Relaxed structures: amorphous B62Al23Zr15 oxide

A learned potential made each cell by melting and quenching, and DFT then relaxed it at 0 K.

A cell of the glass, with its volume free (Al9B25O63Zr6), relaxed in r2SCAN+rVV10:
103
Lattice="10.6811 0 0 0 10.6811 0 0 0 10.6811" pbc="T T T"
B 5.789 2.41 0.112
B 0.845 2.958 0.06
Al 5.355 8.708 0.109
O 0.808 1.417 0.163
B 9.379 6.431 0.172
O 6.807 10.051 0.429
O 2.307 3.148 0.476
B 3.411 6.44 0.487
Zr 2.266 9.263 0.47
O 3.838 7.784 0.594
O 10.619 3.508 0.965
O 9.438 5.563 1.192
O 5.873 2.04 1.414
Al 2.43 1.588 1.509
O 2.595 6.016 1.523
O 1.247 7.945 1.55
B 7.132 9.477 1.633
B 10.03 4.425 1.71
O 6.118 8.457 1.818
O 2.484 10.545 1.834
B 1.994 7.045 2.24
B 5.098 2.589 2.397
O 8.094 9.695 2.499
O 3.802 2.202 2.601
O 1.307 1.996 2.946
O 9.973 4.195 3.071
O 4.897 6.898 3.128
B 5.694 7.938 3.084
O 5.673 3.579 3.15
O 10.204 0.487 3.516
O 2.262 7.227 3.574
B 0.786 0.893 3.65
O 9.921 6.36 4.035
O 2.87 4.62 4.08
B 10.206 5.016 4.101
Al 3.712 6.166 4.205
O 6.173 8.657 4.174
Zr 2.632 2.769 4.418
B 5.234 3.773 4.42
Zr 8.816 10.039 4.353
O 4.002 9.57 4.485
O 1.672 0.376 4.577
O 10.632 8.564 4.629
B 10.497 7.241 4.912
Zr 2.126 9.068 4.884
O 5.279 5.019 5.002
B 5.232 9.297 5.003
O 7.687 0.762 5.121
O 4.651 2.713 5.079
O 0.186 4.489 5.222
O 3.432 7.118 5.707
O 0.368 6.706 6.093
B 0.538 5.345 6.239
O 8.442 8.824 6.169
B 7.628 1.563 6.253
O 5.565 9.549 6.28
O 2.604 2.704 6.435
O 9.946 10.58 6.423
O 7.72 5.232 6.489
Al 6.014 5.33 6.553
O 6.468 2.04 6.754
B 4.159 7.326 6.833
O 1.949 9.16 6.84
O 8.815 1.929 6.883
O 5.476 6.952 6.921
B 9.985 1.232 6.969
B 9.436 9.413 6.966
Zr 4.59 2.426 7.245
O 1.04 4.85 7.426
O 0.424 1.708 7.485
Zr 6.82 8.672 7.566
B 8.261 5.615 7.671
O 5.188 4.37 7.809
Al 1.529 3.005 7.858
O 3.624 7.895 7.949
B 2.405 8.522 7.935
O 9.773 8.848 8.116
O 7.793 6.818 8.24
O 4.33 0.721 8.306
O 9.167 4.895 8.333
O 7.372 10.285 8.427
O 3.073 3.023 8.81
Al 0.041 5.075 8.946
O 1.702 8.463 9.124
O 0.661 3.524 9.436
Al 5.129 4.901 9.531
O 6.251 7.927 9.531
Al 10.641 8.41 9.478
B 4.068 0.444 9.579
B 7.215 6.812 9.668
O 6.549 1.906 9.836
Al 7.581 0.49 9.891
O 6.626 5.59 9.992
O 10.536 6.606 9.959
O 3.72 5.721 10.095
O 4.169 9.869 10.136
B 3.34 2.8 10.166
O 9.216 0.838 10.3
O 3.54 1.357 10.495
O 4.77 3.373 10.455
B 10.461 0.495 10.582
O 8.34 7.242 10.579
O 0.194 9.812 10.596

A cell of the glass, with its volume free (Al9B23O60Zr6), relaxed in r2SCAN+rVV10:
98
Lattice="10.4298 0 0 0 10.4298 0 0 0 10.4298" pbc="T T T"
O 0.936 0.626 0.031
O 0.612 3.51 0.025
B 3.915 9.224 0.142
B 0.781 9.705 0.156
O 5.919 0.402 0.26
O 10.427 6.261 0.265
B 7.151 10.22 0.321
O 8.357 4.497 0.508
Al 6.899 5.462 0.533
O 2.758 6.766 1.009
B 7.021 7.808 0.958
Al 0.691 2.041 1.078
O 7.071 9.125 1.226
O 0.547 9.005 1.262
O 6.894 2.523 1.439
O 9.431 2.099 1.507
O 3.883 9.519 1.456
O 4.605 2.377 1.622
B 5.719 3.188 1.672
O 6.414 6.855 1.736
Zr 0.962 7.061 1.654
O 2.254 2.025 1.774
O 5.767 4.553 1.805
B 3.308 2.769 2.099
Zr 5.293 0.102 2.482
Al 8.267 2.188 2.847
O 3.308 3.887 2.83
Al 5.796 5.863 3.086
O 7.247 0.74 3.233
O 1.068 5.61 3.313
O 9.745 7.084 3.356
B 10.189 5.762 3.684
O 5.501 8.956 3.695
O 7.521 3.47 3.768
O 4.308 6.106 3.885
O 4.585 1.196 3.994
B 7.97 4.701 4.068
O 7.163 5.783 4.133
O 9.447 1.572 4.159
O 0.987 2.983 4.209
O 9.37 4.833 4.151
B 0.387 1.801 4.347
O 8.595 8.915 4.317
Zr 2.46 4.371 4.521
B 9.4 7.872 4.475
O 1.176 0.695 4.717
Zr 7.96 0.209 5.022
B 5.421 8.681 5.007
B 4.891 1.98 5.064
B 3.891 6.714 5.057
O 3.997 2.962 5.502
O 2.82 6.13 5.622
O 4.548 7.81 5.589
O 6.101 1.791 5.734
O 10.012 7.591 5.672
B 0.898 0.03 5.864
O 6.289 9.376 5.877
O 9.935 10.362 6.209
O 0.412 5.494 6.378
O 1.989 3.785 6.63
B 0.305 6.856 6.559
O 1.824 10.098 6.762
O 8.308 1.319 6.913
O 7.54 4.144 6.913
Al 6.944 2.505 7.104
B 9.607 0.912 7.193
B 1.136 4.666 7.183
Al 3.519 3.049 7.304
B 6.381 8.94 7.27
O 6.935 7.734 7.448
O 0.884 7.438 7.652
O 3.945 1.378 7.786
O 4.587 4.231 7.908
B 8.336 4.483 7.915
O 0.09 1.332 8.051
O 6.059 9.815 8.206
O 8.782 5.717 8.394
Zr 2.09 0.599 8.513
B 0.295 8.308 8.528
O 0.917 4.663 8.558
Al 8.106 7.343 8.618
O 8.936 3.488 8.723
O 9.413 8.463 8.666
O 6.464 2.086 8.772
Al 5.206 0.703 8.945
O 2.33 2.732 8.939
B 4.844 4.982 8.99
B 1.384 3.584 9.327
O 1.16 9.087 9.338
O 6.091 5.017 9.519
O 3.804 5.652 9.643
O 3.68 10.231 9.629
Al 9.751 4.875 9.867
O 4.222 7.976 10.042
O 8.263 0.315 10.241
Zr 8.017 2.354 10.183
O 7.543 7.179 10.288
B 3.617 6.782 10.375

A cell of the glass, with its volume free (Al9B25O63Zr6), relaxed in r2SCAN+rVV10:
103
Lattice="10.4354 0 0 0 10.4354 0 0 0 10.4354" pbc="T T T"
O 0.679 4.521 0.093
O 6.066 5.285 0.063
Al 7.061 8.866 0.345
B 4.328 9.245 0.308
O 5.569 9.915 0.446
O 2.337 6.192 0.471
O 10.34 6.697 0.504
Al 1.906 3.236 0.583
B 5.7 4.105 0.553
B 0.928 5.789 0.746
O 7.839 0.117 0.907
O 3.225 9.756 0.888
B 8.471 4.164 0.951
O 9.328 8.794 1.001
O 8.699 2.837 1.062
B 9.045 10.092 1.373
Zr 6.319 1.459 1.483
Al 10.156 1.929 1.454
O 3.206 4.263 1.632
B 2.771 5.604 1.797
O 5.746 3.774 1.892
O 8.241 4.977 2.04
Zr 8.74 6.986 1.98
O 9.877 0.37 2.097
O 1.231 2.525 2.075
O 7.142 8.215 2.054
O 1.225 5.548 2.239
O 4.445 1.463 2.252
Al 3.559 10.221 2.542
O 3.378 6.554 2.577
Al 4.204 3.25 2.836
O 4.488 8.649 3.036
B 4.412 7.249 3.052
O 7.208 2.212 3.153
O 6.549 0.035 3.292
O 10.31 7.186 3.305
B 0.847 6.283 3.396
O 2.319 0.204 3.608
O 5.489 6.63 3.645
Al 1.647 1.793 3.745
B 7.365 1.027 3.802
O 2.905 2.992 4.002
Zr 6.472 8.477 4.016
Zr 6.837 4.692 4.149
O 7.944 6.712 4.068
O 10.41 1.751 4.241
O 5.182 3.625 4.375
O 1.513 5.903 4.517
O 8.291 0.726 4.728
B 9.637 0.884 4.863
O 8.318 3.724 5.042
B 8.743 7.207 5.089
O 8.475 8.552 5.32
O 5.441 9.048 5.554
O 10.196 10.276 5.721
Zr 3.909 2.625 5.791
B 1.93 6.042 5.782
O 5.007 0.963 5.862
O 2.154 1.666 5.947
O 9.47 6.426 5.917
O 6.607 5.395 6.064
O 2.904 5.22 6.214
B 8.699 3.499 6.303
B 5.21 10.122 6.332
B 9.15 9.356 6.386
Al 1.347 0.271 6.499
O 9.534 2.433 6.62
O 1.309 7.006 6.65
O 2.161 9.255 6.919
B 10.123 6.975 7.021
O 8.266 10.198 7.094
B 7.23 5.226 7.255
O 9.861 8.397 7.282
O 4.261 3.794 7.42
O 8.279 4.262 7.389
B 3.637 5.004 7.426
B 0.094 2.52 7.541
B 1.812 8.117 7.493
O 5.31 9.895 7.691
O 0.636 1.244 7.949
O 0.461 3.652 8.11
O 9.991 6.339 8.299
B 7.71 10.189 8.309
B 5.571 0.591 8.421
O 3.645 5.911 8.388
O 6.977 5.951 8.374
O 6.89 0.82 8.729
O 4.512 1.375 8.727
O 1.736 7.866 8.837
Al 9.937 4.732 9.061
O 7.953 9.161 9.185
B 0.495 0.863 9.325
B 4.31 2.452 9.542
Zr 9.882 8.184 9.498
O 0.238 10.009 9.523
Al 3.147 7.026 9.571
O 3.084 2.826 9.849
B 7.18 5.857 9.762
O 8.431 4.726 10.08
O 4.421 8.05 10.101
O 5.483 2.912 10.23
O 0.507 1.841 10.258
O 7.716 7.057 10.376

A cell of the glass, with its volume free (Al9B25O63Zr6), relaxed in r2SCAN+rVV10:
103
Lattice="10.624 0 0 0 10.624 0 0 0 10.624" pbc="T T T"
O 9.341 1.997 0.001
Al 3.557 6.67 0.112
B 6.468 10.492 0.054
O 3.203 4.93 0.185
B 8.559 0.943 0.438
O 0.622 3.368 0.543
O 0.668 8.642 0.539
O 7.334 4.555 0.631
B 6.601 3.384 0.702
O 9.799 5.985 0.786
O 6.508 9.581 0.993
O 2.373 7.404 1.424
O 8.828 0.245 1.528
B 1.144 8.041 1.619
O 6.696 2.443 1.675
O 6.67 6.722 1.894
O 4.404 6.868 1.923
O 1.436 0.195 2.272
Al 0.49 3.664 2.315
Zr 8.402 5.972 2.262
B 3.287 7.448 2.6
O 1.334 5.114 2.741
B 5.575 6.673 2.684
Zr 7.567 9.767 2.736
O 9.454 3.99 2.804
O 0.786 8.22 2.921
B 6.688 2.125 3.017
O 8.686 7.966 3.096
O 3.49 8.821 3.093
B 1.589 1.151 3.236
O 1.289 2.441 3.17
B 2.535 5.19 3.323
O 6.979 0.909 3.469
O 5.878 8.926 3.465
Al 1.823 9.576 3.496
O 3.501 4.374 3.709
O 2.806 6.618 3.745
O 6.346 3.132 3.894
B 4.67 9.222 3.947
O 5.48 6.33 3.985
B 9.2 4.435 4.122
O 8.222 5.363 4.158
B 9.227 8.375 4.317
O 2.096 0.528 4.417
O 9.05 9.732 4.583
B 5.632 3.087 5.02
O 9.82 7.477 5.125
O 4.408 9.84 5.084
O 10.047 4.214 5.157
Zr 1.084 7.033 5.186
O 1.844 8.858 5.205
O 9.988 1.855 5.279
O 4.662 2.193 5.332
Zr 4.215 5.555 5.325
B 10.55 3.01 5.651
O 1.954 5.256 5.707
Al 2.902 10.284 5.805
Al 9.355 0.369 5.863
O 5.82 4.195 5.918
B 3.641 2.368 6.25
O 0.965 3.152 6.55
O 3.316 3.653 6.632
O 3.963 6.995 6.618
O 2.998 1.252 6.743
B 1.904 4.209 6.674
O 7.922 0.62 6.816
O 7.577 2.972 6.888
B 6.719 4.027 7.025
O 0.081 10.519 7.025
B 7.161 1.653 7.189
O 1.213 7.15 7.305
O 2.821 9.563 7.515
Al 2.856 7.826 7.651
O 9.19 8.774 7.704
O 5.942 1.574 7.824
B 10.191 9.629 7.928
O 1.77 4.848 8.118
O 6.606 4.856 8.051
Zr 1.965 0.552 8.512
B 1.327 6.275 8.485
Al 8.241 8.087 8.975
O 6.543 8.405 9.024
O 3.402 2.155 9.209
O 2.531 6.955 9.194
O 0.233 9.768 9.18
Al 5.163 1.872 9.297
O 0.149 6.155 9.266
O 0.748 1.992 9.351
O 8.377 6.332 9.471
Al 6.816 5.327 9.697
B 5.573 7.821 9.704
Zr 2.243 3.711 9.755
O 5.405 6.478 9.977
O 5.166 0.177 10.102
B 9.696 6.142 10.079
B 4.091 9.867 10.148
O 2.847 10.296 10.081
O 7.434 0.723 10.24
O 5.788 3.201 10.238
O 4.405 8.501 10.163
B 10.361 9.045 10.306
B 10.593 2.382 10.411
O 9.078 8.7 10.371

A cell of the glass, with its volume free (Al9B25O63Zr6), relaxed in r2SCAN+rVV10:
103
Lattice="10.8119 0 0 0 10.8119 0 0 0 10.8119" pbc="T T T"
O 8.893 0.521 0.133
O 7.568 4.432 0.147
O 0.946 0.67 0.174
B 3.514 8.366 0.2
O 2.175 8.49 0.165
O 10.201 3.064 0.452
O 6.412 1.306 0.583
O 3.991 3.876 0.662
O 6.767 7.135 0.918
B 6.79 8.519 1.109
B 1.271 8.413 1.248
B 1.117 0.027 1.332
B 7.116 3.945 1.289
O 4.167 7.95 1.336
Al 7.94 1.314 1.464
O 0.626 9.564 1.578
O 9.877 5.356 1.679
B 4.502 4.376 1.798
O 5.917 4.621 1.892
O 1.038 7.251 1.877
O 7.787 3.041 2.052
O 6.657 9.06 2.307
O 1.841 0.564 2.369
O 9.784 1.431 2.362
Al 6.304 6.346 2.457
Zr 10.118 3.474 2.683
B 4.267 8.084 2.708
Al 10.579 6.564 2.811
O 3.776 4.718 2.871
O 7.96 0.294 3.002
B 2.11 1.696 3.006
O 1.255 2.849 3.081
O 3.673 9.133 3.343
B 9.277 0.683 3.388
O 7.757 6.293 3.366
O 5.032 7.149 3.367
O 9.575 7.748 3.631
O 3.25 1.926 3.71
Al 7.028 9.819 3.829
O 0.204 5.219 3.941
B 8.301 7.417 3.897
Zr 2.835 3.793 4.312
O 9.26 3.128 4.411
O 5.4 10.407 4.456
O 9.808 0.398 4.56
B 4.048 9.678 4.558
O 7.46 8.281 4.714
O 6.212 5.44 5.298
B 0.406 5.251 5.374
B 5.938 0.439 5.476
O 3.115 10.317 5.472
O 7.278 0.195 5.554
O 1.867 5.209 5.646
O 4.138 3.45 5.736
B 9.352 3.539 5.724
B 6.958 4.398 5.667
O 4.402 8.605 5.702
O 6.513 3.116 5.766
B 5.222 2.664 5.921
Al 8.962 0.64 6.044
O 8.294 4.581 6.042
O 10.61 6.497 5.994
O 5.134 1.301 6.113
Zr 5.97 7.251 6.067
O 10.568 4.211 6.159
B 3.585 9.509 6.458
O 9.175 2.338 6.693
B 0.354 7.556 6.723
Al 2.597 6.271 6.845
O 1.67 7.742 6.798
O 4.332 6.195 6.928
O 9.598 10.273 7.091
O 7.488 6.784 7.334
Zr 9.25 5.77 7.561
O 10.169 8.016 7.567
B 9.439 9.194 7.833
O 3.562 9.533 7.813
O 5.687 8.436 8.015
B 9.47 2.64 8.07
O 4.754 3.462 8.422
Al 4.457 5.166 8.4
O 9.115 3.895 8.535
O 2.599 5.532 8.51
B 4.499 8.873 8.576
O 10.07 1.718 8.8
O 8.558 9.107 8.866
O 6.762 0.645 9.103
O 0.264 5.528 9.087
B 4.135 2.582 9.254
B 1.551 5.301 9.411
O 5.527 5.99 9.438
O 8.698 6.365 9.474
Zr 6.895 7.334 9.45
O 2.828 2.942 9.681
O 4.669 1.488 9.806
O 4.318 8.572 9.902
Al 7.891 10.395 9.853
B 5.983 1.17 10.098
Al 10.34 1.468 10.499
Zr 9.535 4.831 10.566
B 2.859 3.849 10.68
O 1.901 4.843 10.683
O 6.958 9.164 10.724

A cell of the glass, with its volume free (Al9B23O60Zr6), relaxed in r2SCAN+rVV10:
98
Lattice="10.4919 0 0 0 10.4919 0 0 0 10.4919" pbc="T T T"
O 6.572 6.639 0.046
Zr 6.96 4.775 0.097
O 3.548 5.985 0.122
O 8.958 5.308 0.531
O 2.135 4.301 0.798
O 2.443 8.441 0.77
B 8.122 2.46 1.185
B 2.874 5.371 1.243
B 5.08 9.188 1.171
O 10.004 9.611 1.151
B 1.214 3.506 1.391
B 9.919 5.526 1.365
O 6.439 9.342 1.478
O 1.218 2.201 1.56
O 7.159 3.324 1.73
B 2.791 9.239 1.771
O 8.872 1.643 1.903
O 0.027 6.6 1.932
O 0.076 4.24 1.96
O 4.14 9.437 2.108
Zr 0.097 0.675 2.226
O 3.07 5.674 2.518
O 5.562 4.635 2.582
O 1.92 9.967 2.579
B 6.8 9.981 2.705
B 6.451 3.674 2.867
B 9.921 7.372 2.926
O 6.264 0.675 2.978
O 8.576 7.22 3.065
B 10.222 4.111 3.355
O 7.645 9.364 3.546
Al 4.2 4.932 3.604
O 8.965 4.272 3.703
O 0.184 8.071 3.834
O 6.382 7.299 3.941
B 7.7 7.954 3.928
O 6.659 3.101 4.067
O 0.104 0.783 4.215
O 0.785 3.916 4.202
Al 6.558 1.307 4.564
O 3.736 3.632 4.717
Zr 1.932 10.048 4.657
O 2.728 1.315 5.026
O 4.643 5.972 4.978
B 5.598 6.982 4.979
Al 8.21 3.458 5.093
O 8.135 1.649 5.28
B 3.664 2.325 5.414
O 8.262 8.056 5.373
O 5.021 1.641 5.463
Al 10.032 8.069 5.479
B 0.486 3.866 5.557
O 3.146 8.89 5.594
O 6.238 10.313 5.908
O 9.859 3.284 6.019
O 0.341 9.541 6.036
Zr 9.835 0.914 6.201
O 7.342 4.499 6.198
O 5.742 7.668 6.173
O 0.037 6.602 6.272
B 5.184 0.57 6.397
O 1.38 4.592 6.365
B 1.205 6.008 6.431
Al 7.163 8.887 6.534
Zr 3.662 4.773 6.647
O 2.441 6.561 6.591
O 3.408 2.734 6.81
Al 2.991 8.226 7.208
O 8.479 9.971 7.205
O 0.924 1.597 7.367
B 7.007 4.899 7.41
O 4.492 0.457 7.507
O 5.828 5.678 7.607
B 5.645 7.171 7.603
Al 2.865 1.188 7.77
O 8.629 1.604 7.971
O 2.327 9.902 7.953
O 6.78 7.965 8.095
O 4.358 7.517 8.173
B 8.129 0.337 8.269
O 7.715 4.459 8.546
B 1.066 2.33 8.618
O 3.384 4.776 8.566
Al 8.915 3.093 8.846
O 1.994 7.888 8.828
B 1.504 9.203 8.812
O 0.123 3.203 9.05
O 2.245 2.015 9.201
O 7.466 10.416 9.341
O 0.438 9.688 9.462
B 4.03 4.879 9.725
Al 3.453 7.716 9.949
O 9.154 8.165 10.001
O 5.088 4.187 10.139
Zr 7.209 8.463 10.054
O 8.152 2.739 10.356
O 4.889 8.736 10.399
B 10.055 9.102 10.39
